Relaxed surfaces of LaNaSi2Te2O12 (P312)

Miller indices refer to the conventional cell with roughly a = 4.9 Å, c = 10.1 Å. A slab's termination, or an adsorbate's site, needn't be the most stable one. Unless it was free, the lattice is the bulk crystal's, which may come from another functional.

A (0001) slab (2 La, 2 Na, 24 O, 4 Si and 4 Te atoms), relaxed in r2SCAN+rVV10:
36
Lattice="4.9309 0 0 0 8.5405 0 0 0 25.909" pbc="T T F"
Na 0.006 8.538 8.097
O 4.095 1.635 9.333
O 1.456 2.703 9.32
O 4.304 4.159 9.334
O 1.606 5.948 9.292
O 3.919 6.987 9.307
O 1.874 8.464 9.291
Te 0.001 5.676 10.243
Te 2.464 1.441 10.279
Si 0.011 2.858 10.298
Si 2.455 7.106 10.29
O 0.89 1.669 11.415
O 3.484 2.656 11.412
O 0.586 4.206 11.411
O 3.347 5.942 11.378
O 0.99 6.95 11.381
O 3.032 8.469 11.381
La 4.917 0 12.956
La 2.48 4.271 12.953
O 4.05 1.672 14.531
O 1.476 2.679 14.528
O 4.365 4.198 14.528
O 1.575 5.939 14.494
O 3.912 6.926 14.497
O 1.88 8.476 14.498
Si 0.011 2.836 15.619
Te 0.001 5.712 15.63
Si 2.455 7.128 15.611
Te 2.464 1.405 15.666
O 0.86 1.678 16.617
O 3.477 2.717 16.602
O 0.592 4.193 16.618
O 3.301 5.905 16.576
O 1.009 6.973 16.589
O 3.093 8.43 16.575
Na 2.459 4.267 17.812

A (0001) slab (4 La, 4 Na, 48 O, 8 Si and 8 Te atoms), relaxed in r2SCAN+rVV10 with the first 38 atoms held:
72
Lattice="4.9309 0 0 0 8.5405 0 0 0 36.178" pbc="T T F"
La 0 0 12.955
La 2.465 4.27 12.955
O 4.042 1.675 14.507
O 1.459 2.663 14.507
O 4.36 4.202 14.507
O 1.577 5.945 14.507
O 3.925 6.933 14.507
O 1.895 8.473 14.507
Te 2.465 1.423 15.642
Si 0 2.847 15.607
Te 0 5.694 15.642
Si 2.465 7.117 15.607
O 0.834 1.634 16.58
O 3.464 2.731 16.58
O 0.633 4.176 16.58
O 3.3 5.904 16.58
O 0.998 7.001 16.58
O 3.099 8.446 16.58
Na 0 0 18.089
Na 2.465 4.27 18.089
O 4.097 1.634 19.598
O 1.467 2.731 19.598
O 4.298 4.176 19.598
O 1.631 5.904 19.598
O 3.933 7.001 19.598
O 1.832 8.446 19.598
Te 2.465 1.423 20.536
Te 0 5.694 20.536
Si 0 2.847 20.571
Si 2.465 7.117 20.571
O 0.889 1.675 21.671
O 3.471 2.663 21.671
O 0.571 4.202 21.671
O 3.354 5.945 21.671
O 1.006 6.933 21.671
O 3.036 8.473 21.671
La 0 0 23.224
La 2.465 4.27 23.224
Na 0.009 8.538 8.099
O 4.095 1.633 9.334
O 1.457 2.7 9.318
O 4.305 4.161 9.329
O 1.606 5.949 9.293
O 3.92 6.991 9.31
O 1.872 8.463 9.299
Te 0.001 5.675 10.242
Te 2.465 1.442 10.282
Si 0.01 2.859 10.295
Si 2.456 7.106 10.294
O 0.889 1.671 11.416
O 3.483 2.662 11.41
O 0.587 4.204 11.404
O 3.348 5.94 11.379
O 0.992 6.944 11.386
O 3.031 8.471 11.389
O 4.049 1.67 24.799
O 1.474 2.674 24.792
O 4.365 4.2 24.789
O 1.576 5.942 24.762
O 3.914 6.932 24.768
O 1.879 8.474 24.774
Te 2.465 1.405 25.936
Si 0.01 2.835 25.884
Te 0 5.712 25.896
Si 2.455 7.129 25.883
O 3.301 5.903 26.844
O 3.092 8.431 26.849
O 0.859 1.679 26.885
O 3.476 2.72 26.868
O 0.593 4.193 26.879
O 1.009 6.97 26.86
Na 2.457 4.268 28.079
